Relaxed structures from a DFT study of a free-standing 1.52 nm diameter [110] nanowire of Au (Fm-3m); 30 atoms per repeat

They can include metastable forms, forms that only their symmetry keeps from distorting, and reference structures, such as a clean host or a free molecule. Many lattices were held, and may come from another functional.

A wire (30 Au atoms), relaxed in PBEsol:
30
Lattice="2.9184 0 0 0 25.6 0 0 -12.8 22.1702" pbc="T F F"
Au 0 5.666 5.155
Au 1.459 8.036 5.156
Au 1.459 3.28 5.383
Au 0 10.411 5.412
Au 1.459 1.499 7.619
Au 0 3.976 7.636
Au 1.459 6.412 7.56
Au 0 8.841 7.633
Au 1.459 11.444 7.566
Au 0 12.236 9.8
Au 0 2.34 9.95
Au 1.459 4.779 9.94
Au 0 7.229 9.912
Au 1.459 9.72 9.899
Au 1.459 -0.016 10.043
Au 1.459 12.816 12.127
Au 1.459 8.021 12.231
Au 0 10.46 12.221
Au 1.459 3.08 12.272
Au 0 5.571 12.258
Au 0 0.564 12.37
Au 0 3.959 14.537
Au 0 8.824 14.534
Au 1.459 1.356 14.604
Au 1.459 6.388 14.61
Au 1.459 11.301 14.551
Au 0 2.389 16.759
Au 1.459 9.52 16.787
Au 1.459 4.764 17.015
Au 0 7.134 17.016

A wire (30 Au atoms), relaxed in r2SCAN:
30
Lattice="2.9184 0 0 0 25.6 0 0 -12.8 22.1702" pbc="T F F"
Au 0 5.656 4.993
Au 1.459 8.051 5.022
Au 1.459 3.246 5.28
Au 0 10.44 5.372
Au 1.459 6.394 7.49
Au 1.459 11.566 7.507
Au 1.459 1.415 7.56
Au 0 3.928 7.581
Au 0 8.852 7.618
Au 0 12.392 9.756
Au 0 2.271 9.922
Au 1.459 4.746 9.916
Au 0 7.235 9.904
Au 1.459 9.792 9.893
Au 1.459 -0.126 10.047
Au 1.459 12.926 12.123
Au 0 10.529 12.248
Au 1.459 3.008 12.278
Au 0 5.565 12.266
Au 1.459 8.054 12.255
Au 0 0.408 12.414
Au 0 3.948 14.552
Au 0 8.872 14.589
Au 1.459 11.385 14.61
Au 1.459 1.234 14.663
Au 1.459 6.406 14.681
Au 0 2.36 16.798
Au 1.459 9.554 16.89
Au 1.459 4.749 17.148
Au 0 7.144 17.177
